Relaxed structures from a DFT study of interstitial H in amorphous In-Ga oxide (In:Ga = 3:1)

They can include metastable forms and reference structures, such as a clean host or a free molecule. Learned potentials proposed many of the starting structures, and made any amorphous part.

A periodic cell (Ga18HIn54O108, charge +1), relaxed in r2SCAN:
181
Lattice="13.2593 0 0 0 13.2593 0 0 0 13.2593" pbc="T T T"
In 5.117 10.319 0.028
O 1.59 7.715 0.139
O 9.739 12.43 0.138
In 4.441 1.36 0.293
O 2.131 2.263 0.354
Ga 5.385 4.554 0.359
O 0.209 0.001 0.531
In 3.48 7.054 0.545
In 8.461 10.629 0.497
O 0.275 4.721 0.764
O 11.468 6.801 0.823
Ga 1.987 4.012 0.931
O 7.236 4.131 0.906
O 5.38 6.293 0.883
In 11.5 11.419 0.893
Ga 1.338 11.831 1.032
O 10.241 9.71 1.135
O 10.141 4.48 1.192
O 8.767 6.742 1.219
In 6.862 7.584 1.34
O 3.242 13.075 1.271
O 4.809 3.117 1.43
H 3.748 12.232 1.402
O 6.008 0.543 1.518
O 11.691 2.089 1.529
O 0.033 10.56 1.525
O 8.674 1.175 1.864
O 4.576 10.743 1.975
In 6.925 2.358 2.132
Ga 8.459 5.037 2.088
In 12.076 5.154 2.285
In 10.391 8.002 2.295
O 7.82 11.304 2.362
In 12.875 0.665 2.466
O 2.595 4.647 2.557
O 3.238 7.47 2.605
O 11.217 12.523 2.782
In 10.175 2.511 2.857
In 5.913 12.119 2.872
O 1.274 12.445 2.889
O 6.199 8.527 3.002
Ga 2.774 0.254 3.091
O 0.234 6.476 3.197
In 8.986 12.79 3.18
O 8.44 3.574 3.256
Ga 2.033 6.25 3.325
O 2.467 1.952 3.532
In 4.028 3.346 3.535
In 4.14 9.134 3.484
O 10.729 6.336 3.587
In 0.103 10.393 3.637
O 7.637 5.967 3.704
O 11.642 9.057 3.713
O 11.647 3.751 3.754
O 6.05 2.503 3.982
O 4.262 12.974 3.982
O 8.803 8.302 4.226
O 2.008 9.62 4.182
O 9.928 1.091 4.438
O 5.046 4.975 4.362
O 12.667 1.118 4.476
Ga 6.971 7.657 4.482
O 7.053 12.922 4.454
In 6.947 4.232 4.923
In 12.412 7.011 4.91
In 10.104 9.752 4.925
Ga 11.346 12.986 4.906
O 4.707 10.404 5.047
O 9.618 11.768 4.99
Ga 12.597 2.919 5.062
O 2.401 6.215 5.135
In 9.322 6.218 5.22
O 12.596 11.592 5.167
O 1.094 3.321 5.319
O 5.185 7.749 5.256
Ga 4.228 6.191 5.43
In 5.88 1.152 5.593
Ga 2.288 1.98 5.693
O 4.098 2.386 5.692
In 3.472 11.944 5.652
O 2.003 0.193 5.865
O 13.199 8.63 5.949
Ga 1.694 9.11 5.938
O 8.792 4.134 5.984
In 9.488 2.093 6.192
O 12.927 5.407 6.212
In 7.8 11.982 6.213
O 7.503 6.771 6.266
O 10.82 7.013 6.415
O 11.454 2.921 6.524
In 1.585 4.845 6.736
O 1.933 10.883 6.732
O 11.348 0.069 6.817
O 7.731 0.814 6.761
In 5.175 9.349 6.802
O 7.237 10.032 6.767
In 0.403 12.514 6.817
O 5.076 12.811 6.767
O 6.392 3.248 6.852
O 10.326 9.847 6.945
O 3.046 8.481 7.032
O 3.99 5.377 7.085
O 2.346 2.882 7.556
In 4.454 3.398 7.622
In 11.45 4.985 7.576
In 11.82 8.546 7.758
Ga 7.115 6.937 8.069
In 10.892 11.658 8.072
In 7.936 3.761 8.231
O 8.766 11.923 8.232
O 9.56 2.053 8.322
O 5.496 7.876 8.33
In 11.725 1.657 8.375
In 8.595 9.727 8.412
O 12.933 11.279 8.351
O 0.369 0.718 8.505
O 9.587 4.952 8.511
In 3.442 6.926 8.457
O 4.412 10.549 8.479
Ga 4.658 12.407 8.497
O 1.671 5.799 8.592
O 0.466 8.685 8.592
In 2.126 9.993 8.666
In 8.116 0.669 8.951
O 12.276 3.589 8.981
O 6.781 5.376 9.012
O 11.714 6.687 9.074
O 8.484 7.712 9.118
O 3.055 12.938 9.158
In 2.165 1.606 9.284
O 10.665 9.756 9.384
O 4.264 2.572 9.548
O 6.007 13.242 9.521
O 7.202 2.498 9.839
In 0.432 7.037 9.758
O 11.218 13.089 9.765
O 2.945 8.459 9.993
O 7.031 9.923 9.973
O 4.126 5.8 10.087
In 9.902 6.151 10.11
In 13.202 12.275 10.201
In 4.991 9.026 10.251
O 1.569 10.817 10.513
Ga 5.514 1.629 10.568
Ga 5.883 5.771 10.591
O 1.636 2.989 10.759
In 12.968 3.93 10.836
In 6.73 11.747 10.888
O 8.327 13.117 10.92
In 2.838 4.584 11.006
O 6.23 7.473 11.117
O 1.28 0.285 11.21
O 0.911 5.63 11.257
In 8.024 8.492 11.301
O 4.758 10.965 11.274
In 10.14 12.208 11.327
In 3 12.262 11.268
In 11.224 9.277 11.354
O 13.05 8.254 11.503
O 4.151 0.709 11.641
O 8.708 5.311 11.72
O 9.945 7.568 11.731
O 9.232 10.248 11.709
In 7.736 3.451 11.844
O 5.799 4.397 11.803
O 11.38 4.96 11.931
O 11.969 11.239 11.917
O 12.547 2.226 11.976
In 1.905 9.229 11.983
O 6.39 1.78 12.317
O 9.219 2.141 12.424
Ga 0.817 1.407 12.602
O 4.018 8.695 12.587
In 13.209 6.573 12.929
Ga 10.029 5.981 13.013
O 2.424 11.061 13.043
O 6.817 11.845 12.968
In 10.964 2.991 13.051
O 3.266 4.939 13.074
In 7.97 0.507 13.15
O 7.028 9.118 13.228

A periodic cell (Ga18HIn54O108, charge +1), relaxed in HSE06:
181
Lattice="13.2593 0 0 0 13.2593 0 0 0 13.2593" pbc="T T T"
In 5.134 10.304 0.028
O 1.585 7.708 0.096
O 9.739 12.42 0.122
In 4.48 1.371 0.277
O 2.115 2.286 0.343
Ga 5.417 4.568 0.367
O 0.196 0.005 0.524
In 8.453 10.636 0.499
In 3.465 7.061 0.568
O 0.287 4.76 0.799
O 11.462 6.813 0.821
Ga 1.987 4.025 0.937
O 7.24 4.133 0.931
O 5.374 6.306 0.88
In 11.472 11.386 0.891
Ga 1.312 11.835 1.027
O 10.148 4.494 1.2
O 8.758 6.741 1.226
O 10.205 9.713 1.177
In 6.862 7.582 1.343
O 3.27 13.111 1.256
O 4.814 3.126 1.409
H 3.752 12.262 1.369
O 6.02 0.567 1.515
O 11.666 2.079 1.535
O 0.009 10.579 1.544
O 8.676 1.166 1.871
O 4.608 10.736 1.969
In 6.947 2.362 2.137
Ga 8.475 5.036 2.094
In 12.073 5.165 2.292
In 10.395 7.994 2.296
O 7.811 11.333 2.348
In 12.836 0.636 2.446
O 2.614 4.648 2.559
O 3.213 7.479 2.618
In 5.914 12.144 2.846
O 11.194 12.51 2.767
In 10.181 2.502 2.877
O 1.28 12.482 2.857
O 6.186 8.492 3.009
Ga 2.784 0.268 3.067
O 0.237 6.452 3.236
In 8.988 12.786 3.181
O 8.454 3.566 3.253
Ga 2.036 6.232 3.347
In 4.058 3.357 3.521
In 4.139 9.136 3.473
O 2.526 1.959 3.56
O 10.733 6.345 3.594
In 0.085 10.374 3.639
O 11.655 3.748 3.744
O 7.649 5.951 3.722
O 11.626 9.063 3.718
O 6.062 2.498 3.98
O 4.25 12.943 3.964
O 8.791 8.298 4.246
O 1.976 9.615 4.183
O 12.641 1.115 4.442
O 5.059 4.959 4.39
O 9.919 1.083 4.455
Ga 6.965 7.637 4.49
O 7.041 12.904 4.456
In 6.96 4.219 4.927
In 12.413 6.98 4.933
In 10.092 9.74 4.928
Ga 11.349 12.979 4.91
O 9.619 11.755 4.98
Ga 12.595 2.904 5.052
O 2.419 6.167 5.15
O 4.645 10.376 5.061
O 12.619 11.602 5.149
In 9.318 6.225 5.221
O 1.084 3.299 5.335
O 5.188 7.737 5.272
Ga 4.241 6.177 5.456
In 5.878 1.131 5.582
In 3.457 11.95 5.645
Ga 2.311 1.98 5.678
O 4.126 2.365 5.714
O 1.999 0.197 5.868
Ga 1.684 9.121 5.941
O 8.804 4.134 5.97
O 13.2 8.596 5.963
In 9.478 2.108 6.19
O 12.92 5.391 6.246
In 7.822 11.99 6.206
O 7.509 6.772 6.272
O 10.818 6.995 6.41
O 11.454 2.901 6.516
In 1.577 4.831 6.748
O 1.933 10.884 6.745
O 11.391 0.036 6.82
O 7.715 0.814 6.756
In 5.162 9.353 6.796
O 7.222 10.066 6.782
In 0.407 12.516 6.821
O 5.04 12.817 6.761
O 6.408 3.285 6.86
O 10.337 9.84 6.941
O 3.024 8.483 7.047
O 4.013 5.385 7.115
O 2.36 2.902 7.545
In 4.464 3.398 7.611
In 11.441 4.956 7.59
In 11.808 8.523 7.741
Ga 7.102 6.947 8.063
In 10.917 11.641 8.083
In 7.923 3.77 8.241
O 8.798 11.931 8.205
O 9.571 2.023 8.3
O 5.489 7.888 8.316
In 11.732 1.641 8.357
In 8.592 9.75 8.403
O 12.955 11.299 8.365
O 0.379 0.732 8.503
O 9.581 4.933 8.514
In 3.431 6.931 8.466
O 4.419 10.554 8.478
Ga 4.653 12.412 8.493
O 1.653 5.834 8.578
O 0.428 8.691 8.615
In 2.099 9.976 8.67
In 8.13 0.66 8.94
O 12.245 3.567 8.993
O 6.802 5.402 9.038
O 11.679 6.681 9.065
O 8.469 7.737 9.102
O 3.068 12.954 9.179
In 2.18 1.621 9.264
O 10.65 9.764 9.376
O 4.295 2.518 9.497
O 6.021 13.227 9.512
O 7.226 2.492 9.829
In 0.387 7.03 9.75
O 11.235 13.064 9.777
O 2.971 8.477 9.995
O 7.051 9.956 9.975
O 4.113 5.781 10.084
In 9.841 6.188 10.07
In 5.007 9.072 10.191
In 13.216 12.281 10.208
Ga 5.525 1.61 10.549
O 1.583 10.814 10.517
Ga 5.865 5.798 10.595
O 1.645 3.02 10.71
In 12.954 3.908 10.834
In 6.726 11.766 10.899
O 8.346 13.104 10.9
In 2.787 4.639 11.03
O 6.216 7.513 11.087
O 1.281 0.285 11.22
O 0.868 5.626 11.24
In 8.012 8.517 11.305
In 11.22 9.263 11.327
O 4.765 10.96 11.288
In 10.143 12.181 11.322
In 3.002 12.271 11.272
O 13.02 8.23 11.493
O 4.179 0.695 11.648
O 8.743 5.286 11.702
O 9.923 7.563 11.707
O 9.24 10.233 11.727
In 7.745 3.448 11.818
O 5.838 4.433 11.816
O 11.955 11.211 11.925
O 12.556 2.238 11.998
O 11.41 4.932 11.984
In 1.938 9.236 11.986
O 6.411 1.779 12.293
O 9.218 2.158 12.442
Ga 0.814 1.402 12.614
O 4.001 8.706 12.645
In 13.198 6.572 12.925
Ga 10.042 5.968 13
O 2.401 11.084 13.042
O 6.832 11.857 12.963
In 7.998 0.515 13.143
In 10.966 2.995 13.064
O 3.243 4.967 13.073
O 7.032 9.118 13.241

A periodic cell (Ga18HIn54O108, charge +1), relaxed in r2SCAN:
181
Lattice="13.2593 0 0 0 13.2593 0 0 0 13.2593" pbc="T T T"
O 1.586 7.692 0.137
In 4.708 10.454 0.105
O 9.85 12.398 0.076
O 2.081 2.281 0.332
In 8.579 10.555 0.345
In 4.307 1.244 0.399
Ga 5.353 4.526 0.355
In 3.475 7.034 0.547
O 0.19 13.222 0.53
O 0.24 4.705 0.767
O 11.463 6.814 0.841
Ga 1.96 4.009 0.934
O 7.214 4.106 0.887
O 5.382 6.276 0.869
In 11.617 11.442 0.85
Ga 1.508 11.917 1.063
O 10.133 4.486 1.198
O 8.742 6.739 1.225
O 10.279 9.766 1.219
In 6.83 7.637 1.258
O 3.071 13.065 1.305
O 4.793 3.076 1.423
H 7.241 11.992 1.399
O 11.661 2.056 1.505
O 0.159 10.592 1.471
O 5.823 0.462 1.68
O 8.629 1.134 1.791
In 6.855 2.279 2.069
Ga 8.416 5.024 2.079
O 4.596 10.555 2.112
O 7.651 11.463 2.138
In 12.068 5.162 2.308
In 10.367 7.999 2.327
In 12.856 0.655 2.463
O 2.589 4.612 2.558
O 3.245 7.418 2.614
In 10.148 2.508 2.818
O 11.179 12.524 2.775
O 6.25 8.47 3.012
In 5.625 12.088 3.048
O 1.195 12.455 2.992
Ga 2.726 0.258 3.061
O 8.396 3.524 3.209
O 0.252 6.44 3.219
In 8.918 12.82 3.184
Ga 2.045 6.207 3.343
In 4.037 3.319 3.534
O 2.447 1.954 3.58
O 10.747 6.328 3.608
In 4.165 9.021 3.572
In 0.164 10.424 3.585
O 11.629 3.718 3.737
O 7.69 5.934 3.74
O 11.731 9.025 3.689
O 6.054 2.451 3.972
O 4.135 13.046 4.124
O 8.87 8.331 4.185
O 2.007 9.56 4.202
O 5.079 4.95 4.341
O 9.884 1.09 4.404
O 7.007 12.839 4.435
O 12.638 1.099 4.479
Ga 7.03 7.639 4.48
Ga 11.319 12.962 4.85
In 6.968 4.172 4.894
In 12.421 7.011 4.913
In 10.223 9.756 4.908
O 9.56 11.731 4.913
Ga 12.574 2.901 5.06
O 2.44 6.156 5.149
O 4.71 10.434 5.056
In 9.342 6.186 5.237
O 12.533 11.534 5.151
O 1.063 3.295 5.343
O 5.189 7.744 5.253
Ga 4.273 6.151 5.435
In 5.866 1.148 5.615
Ga 2.292 1.973 5.664
O 4.101 2.4 5.709
In 3.433 11.94 5.744
O 1.99 0.212 5.979
O 8.799 4.116 5.977
O 13.191 8.587 6.015
Ga 1.671 9.098 5.955
In 9.487 2.068 6.184
O 12.918 5.389 6.197
In 7.783 11.94 6.207
O 7.536 6.821 6.267
O 10.823 6.999 6.432
O 11.438 2.909 6.524
O 7.736 0.775 6.731
In 1.575 4.828 6.726
O 1.892 10.87 6.739
O 11.311 0.061 6.77
In 5.172 9.35 6.822
O 7.221 10.008 6.779
In 0.349 12.514 6.784
O 5.098 12.796 6.796
O 6.411 3.206 6.854
O 10.316 9.843 6.927
O 3.048 8.491 7.042
O 4.087 5.388 7.106
O 2.366 2.916 7.562
In 4.474 3.399 7.644
In 11.445 4.986 7.568
In 11.822 8.539 7.773
In 10.879 11.651 8.032
Ga 7.12 6.936 8.071
In 7.944 3.744 8.242
O 8.759 11.899 8.215
O 9.541 2.039 8.311
O 12.912 11.273 8.317
In 11.711 1.653 8.372
O 5.507 7.883 8.351
In 8.587 9.712 8.412
O 0.355 0.713 8.507
O 9.587 4.95 8.52
O 1.692 5.815 8.548
In 3.475 6.922 8.454
O 4.402 10.556 8.504
Ga 4.691 12.406 8.531
O 0.459 8.706 8.65
In 2.149 9.975 8.669
In 8.096 0.653 8.933
O 12.26 3.587 8.975
O 6.777 5.363 8.994
O 11.737 6.67 9.082
O 8.492 7.702 9.127
In 2.166 1.612 9.242
O 3.077 12.959 9.155
O 10.681 9.732 9.342
O 4.283 2.57 9.578
O 6.026 13.226 9.573
In 0.466 7.01 9.744
O 11.235 13.092 9.713
O 7.207 2.487 9.859
O 2.958 8.448 10.005
O 7.022 9.917 9.999
O 4.118 5.788 10.092
In 9.958 6.098 10.147
In 13.226 12.277 10.152
In 4.998 9.005 10.34
O 1.589 10.824 10.503
Ga 5.534 1.639 10.635
Ga 5.877 5.74 10.577
O 1.645 2.975 10.723
In 12.999 3.925 10.81
O 8.396 13.085 10.869
In 2.883 4.526 11.02
In 6.756 11.733 10.954
O 6.234 7.426 11.13
O 1.277 0.274 11.218
In 3.005 12.291 11.236
O 0.946 5.61 11.252
In 8.036 8.44 11.267
In 11.274 9.244 11.285
O 4.783 10.996 11.331
In 10.209 12.162 11.258
O 13.079 8.225 11.496
O 9.298 10.217 11.614
O 4.182 0.709 11.688
O 8.711 5.327 11.743
O 9.974 7.565 11.731
O 5.77 4.364 11.791
O 12.031 11.2 11.847
In 7.733 3.473 11.875
O 11.405 5.01 11.913
O 12.555 2.235 11.957
In 1.869 9.196 11.954
O 9.311 2.214 12.335
O 6.465 1.761 12.373
Ga 0.787 1.378 12.613
O 4.023 8.665 12.566
In 13.198 6.546 12.92
In 8.166 0.558 12.998
In 11.022 3.06 13.048
Ga 10.015 6.014 13.043
O 2.516 11.011 13.019
O 6.983 11.954 13.003
O 3.265 4.918 13.086
O 7.098 9.133 13.152

A periodic cell (Ga18HIn54O108, charge +1), relaxed in HSE06:
181
Lattice="13.2593 0 0 0 13.2593 0 0 0 13.2593" pbc="T T T"
O 1.567 7.664 0.099
In 4.522 10.456 0.145
O 9.896 12.399 0.059
O 2.085 2.294 0.324
In 8.602 10.562 0.341
In 4.272 1.266 0.399
Ga 5.385 4.546 0.353
O 0.177 13.237 0.533
In 3.45 7.033 0.57
O 0.256 4.726 0.806
O 11.46 6.826 0.844
Ga 1.966 4.017 0.945
O 7.218 4.107 0.896
O 5.371 6.298 0.855
In 11.602 11.414 0.851
Ga 1.47 11.936 1.069
O 10.145 4.498 1.207
O 8.739 6.731 1.226
O 10.269 9.769 1.246
In 6.835 7.638 1.257
O 3.061 13.057 1.291
O 4.795 3.095 1.401
H 7.268 11.987 1.356
O 11.63 2.047 1.514
O 0.133 10.612 1.498
O 5.785 0.499 1.668
O 8.616 1.126 1.793
In 6.857 2.281 2.054
Ga 8.431 5.021 2.072
O 4.619 10.55 2.134
O 7.649 11.486 2.13
In 12.067 5.177 2.318
In 10.372 7.996 2.33
In 12.809 0.634 2.453
O 2.611 4.612 2.564
O 3.218 7.43 2.628
In 10.146 2.507 2.839
O 11.156 12.515 2.78
O 6.232 8.43 3.014
In 5.636 12.129 3.001
O 1.176 12.484 2.976
Ga 2.72 0.253 3.053
O 8.399 3.517 3.195
In 8.914 12.821 3.186
O 0.257 6.415 3.265
Ga 2.05 6.189 3.369
In 4.067 3.322 3.521
O 2.505 1.954 3.587
O 10.754 6.341 3.616
In 4.172 9.012 3.591
In 0.145 10.417 3.596
O 11.634 3.719 3.729
O 11.709 9.038 3.705
O 7.702 5.918 3.753
O 6.066 2.438 3.964
O 4.117 12.989 4.098
O 8.855 8.325 4.182
O 1.977 9.562 4.207
O 9.87 1.086 4.416
O 5.096 4.928 4.363
O 6.994 12.824 4.437
O 12.61 1.103 4.452
Ga 7.023 7.616 4.479
In 6.986 4.152 4.884
In 12.417 6.993 4.935
In 10.189 9.742 4.908
O 9.554 11.721 4.906
Ga 11.322 12.955 4.852
Ga 12.57 2.892 5.052
O 4.656 10.394 5.099
O 12.559 11.552 5.146
O 2.466 6.102 5.166
In 9.339 6.19 5.235
O 5.189 7.729 5.263
O 1.057 3.271 5.35
Ga 4.294 6.129 5.458
In 5.875 1.134 5.614
Ga 2.313 1.971 5.65
O 4.126 2.374 5.723
In 3.429 11.941 5.746
O 1.988 0.212 5.968
O 8.811 4.112 5.956
O 13.197 8.556 6.03
Ga 1.664 9.112 5.962
In 9.482 2.077 6.184
O 12.905 5.372 6.223
In 7.799 11.945 6.202
O 7.545 6.833 6.27
O 10.818 6.987 6.426
O 11.439 2.893 6.519
O 7.725 0.767 6.73
In 1.56 4.813 6.726
O 11.342 0.041 6.771
O 6.429 3.225 6.849
In 5.164 9.352 6.838
O 7.208 10.041 6.809
O 1.9 10.873 6.757
In 0.359 12.519 6.788
O 5.071 12.804 6.799
O 10.324 9.842 6.917
O 4.14 5.397 7.137
O 3.029 8.493 7.061
O 2.383 2.937 7.547
In 4.489 3.397 7.63
In 11.434 4.957 7.578
In 11.809 8.528 7.756
In 10.9 11.639 8.028
Ga 7.107 6.949 8.064
In 7.932 3.748 8.244
O 8.791 11.907 8.193
O 9.549 2.016 8.29
O 5.502 7.895 8.348
O 12.928 11.293 8.323
In 11.717 1.633 8.357
In 8.581 9.743 8.421
O 0.37 0.729 8.505
O 9.578 4.937 8.511
O 1.683 5.845 8.519
In 3.473 6.922 8.458
O 4.411 10.559 8.537
Ga 4.696 12.41 8.536
O 0.428 8.712 8.669
In 2.135 9.954 8.671
In 8.112 0.644 8.931
O 12.231 3.564 8.986
O 6.804 5.389 9.015
O 11.704 6.661 9.069
O 8.474 7.732 9.12
In 2.186 1.631 9.217
O 3.091 12.978 9.17
O 10.676 9.726 9.324
O 4.319 2.51 9.523
O 6.039 13.206 9.585
In 0.425 6.994 9.715
O 11.255 13.076 9.715
O 7.232 2.485 9.839
O 2.977 8.456 10.008
O 7.028 9.958 10.029
O 4.107 5.762 10.081
In 9.887 6.152 10.092
In 13.237 12.275 10.155
In 5.002 9.05 10.324
O 1.608 10.823 10.497
Ga 5.547 1.623 10.625
Ga 5.862 5.768 10.574
O 1.658 3 10.68
In 12.987 3.903 10.802
O 8.424 13.075 10.849
In 2.829 4.583 11.041
In 6.75 11.758 11.002
O 6.219 7.464 11.103
O 1.274 0.266 11.231
O 0.908 5.605 11.22
In 10.225 12.145 11.25
In 3.004 12.305 11.224
In 8.028 8.466 11.277
In 11.277 9.236 11.254
O 4.782 11.009 11.403
O 13.065 8.206 11.479
O 9.328 10.212 11.618
O 4.199 0.702 11.704
O 8.757 5.303 11.718
O 9.967 7.562 11.7
In 7.745 3.473 11.844
O 5.808 4.402 11.796
O 12.039 11.176 11.831
In 1.842 9.169 11.926
O 12.573 2.255 11.988
O 11.457 5.001 11.977
O 6.502 1.765 12.334
O 9.329 2.244 12.344
Ga 0.79 1.373 12.621
O 3.977 8.661 12.594
In 13.176 6.522 12.906
In 8.222 0.58 12.98
Ga 10.032 6.011 13.026
O 2.442 11.006 13.014
O 7.081 12.006 13.013
In 11.034 3.075 13.068
O 3.241 4.94 13.084
O 7.182 9.102 13.161

A periodic cell (Ga18HIn54O108, charge -1), relaxed in r2SCAN:
181
Lattice="13.2593 0 0 0 13.2593 0 0 0 13.2593" pbc="T T T"
O 1.561 7.707 0.134
O 10.005 12.524 0.053
In 4.478 10.523 0.212
O 2.084 2.32 0.29
In 4.375 1.261 0.363
Ga 5.379 4.588 0.367
In 8.567 10.701 0.464
H 5.495 11.884 0.528
O 0.195 13.251 0.538
In 3.459 7.076 0.562
O 0.231 4.723 0.775
O 5.389 6.346 0.847
O 11.467 6.845 0.838
In 11.659 11.488 0.824
Ga 1.954 4.029 0.919
O 7.232 4.164 0.897
O 10.352 9.789 1.138
Ga 1.507 11.95 1.08
O 10.149 4.524 1.194
O 8.75 6.772 1.24
O 3.064 13.118 1.241
In 6.84 7.715 1.268
O 4.796 3.134 1.392
O 11.726 2.111 1.525
O 0.168 10.618 1.49
O 5.833 0.593 1.708
O 8.683 1.175 1.793
In 6.913 2.337 2.057
Ga 8.437 5.068 2.096
In 12.051 5.184 2.309
In 10.388 8.057 2.295
O 4.318 10.517 2.311
O 7.811 11.257 2.322
In 12.908 0.679 2.485
O 2.545 4.571 2.576
O 3.226 7.361 2.635
In 5.801 11.977 2.722
In 10.174 2.5 2.824
O 11.237 12.548 2.792
Ga 2.858 0.206 3.035
O 6.207 8.458 3.039
O 1.264 12.47 2.998
In 8.919 12.775 3.143
O 8.436 3.559 3.209
O 0.236 6.442 3.235
Ga 2.022 6.172 3.359
In 4.063 3.323 3.485
O 2.538 1.9 3.581
O 10.736 6.37 3.591
In 4.103 8.973 3.645
In 0.151 10.441 3.591
O 11.704 9.054 3.716
O 11.624 3.751 3.754
O 7.668 5.939 3.758
O 6.082 2.491 3.953
O 4.293 12.954 4.047
O 8.844 8.315 4.215
O 1.924 9.48 4.221
O 5.059 4.941 4.348
O 9.883 1.085 4.389
O 7.007 12.785 4.364
O 12.651 1.131 4.487
Ga 7.003 7.64 4.497
Ga 11.323 12.974 4.838
In 6.968 4.182 4.921
In 12.404 7.012 4.925
In 10.157 9.772 4.903
O 9.605 11.766 4.952
Ga 12.59 2.936 5.066
O 2.425 6.14 5.162
In 9.333 6.207 5.225
O 4.628 10.324 5.172
O 12.569 11.569 5.153
O 1.1 3.289 5.309
O 5.185 7.699 5.295
In 5.796 0.991 5.402
Ga 4.256 6.124 5.457
Ga 2.328 1.958 5.627
O 4.153 2.341 5.715
In 3.456 11.912 5.683
O 2.035 0.192 5.938
O 8.838 4.145 5.956
Ga 1.638 9.089 5.988
In 9.462 2.088 6.147
O 13.162 8.558 6.063
O 12.924 5.355 6.18
In 7.763 11.951 6.161
O 7.539 6.828 6.294
O 10.819 6.963 6.446
O 11.437 2.918 6.515
O 7.674 0.818 6.66
In 1.585 4.811 6.733
O 1.894 10.866 6.731
O 11.332 0.083 6.758
O 7.23 10.008 6.778
In 0.381 12.526 6.773
O 5.116 12.742 6.773
O 6.437 3.375 6.877
In 5.181 9.327 6.874
O 10.32 9.833 6.925
O 4.047 5.368 7.128
O 3.009 8.463 7.077
O 2.384 2.901 7.527
In 4.503 3.367 7.615
In 11.438 4.988 7.557
In 11.811 8.557 7.795
In 10.884 11.671 7.999
Ga 7.133 6.963 8.094
O 8.768 11.933 8.136
In 11.706 1.651 8.345
O 9.526 2.06 8.264
In 7.955 3.788 8.251
O 12.911 11.286 8.293
O 5.506 7.879 8.389
In 8.586 9.761 8.42
O 0.374 0.732 8.472
O 9.603 4.963 8.541
In 3.466 6.918 8.479
O 4.396 10.548 8.511
Ga 4.699 12.398 8.515
O 1.675 5.81 8.555
O 0.45 8.732 8.677
In 2.166 9.976 8.661
In 8.071 0.672 8.857
O 12.262 3.585 8.959
O 6.829 5.42 9.07
O 11.734 6.685 9.078
O 8.502 7.746 9.14
O 3.087 12.982 9.122
In 2.176 1.624 9.227
O 10.673 9.767 9.355
O 6.023 0.003 9.541
O 4.288 2.61 9.571
In 0.46 7.023 9.743
O 11.259 13.115 9.682
O 7.208 2.528 9.841
O 2.952 8.454 10.025
O 7.057 9.99 10.006
O 4.123 5.827 10.128
In 9.915 6.188 10.118
In 13.234 12.28 10.135
In 4.991 9.079 10.371
O 1.601 10.849 10.469
Ga 5.552 1.672 10.611
Ga 5.885 5.827 10.612
O 1.649 3.006 10.681
In 13.002 3.944 10.787
O 8.448 13.153 10.76
In 2.9 4.534 11.03
In 6.75 11.807 10.984
O 1.29 0.296 11.196
O 0.954 5.623 11.246
O 6.239 7.515 11.158
In 10.215 12.196 11.24
In 3.027 12.314 11.206
In 8.053 8.548 11.317
In 11.265 9.296 11.321
O 4.764 11.036 11.253
O 13.062 8.241 11.492
O 4.189 0.756 11.651
O 8.729 5.364 11.736
O 9.982 7.598 11.731
O 9.342 10.279 11.678
In 7.734 3.521 11.839
O 5.781 4.432 11.805
O 12.08 11.237 11.799
O 12.572 2.257 11.947
O 11.447 5.046 11.936
In 1.825 9.208 11.929
O 6.488 1.812 12.345
O 9.354 2.32 12.318
Ga 0.799 1.386 12.603
O 3.976 8.727 12.599
In 13.185 6.548 12.906
O 7.257 12.133 12.916
In 8.287 0.649 12.977
Ga 10.018 6.049 13.038
O 2.401 11.039 12.978
In 11.077 3.112 13.069
O 3.249 4.967 13.093
O 7.21 9.171 13.179
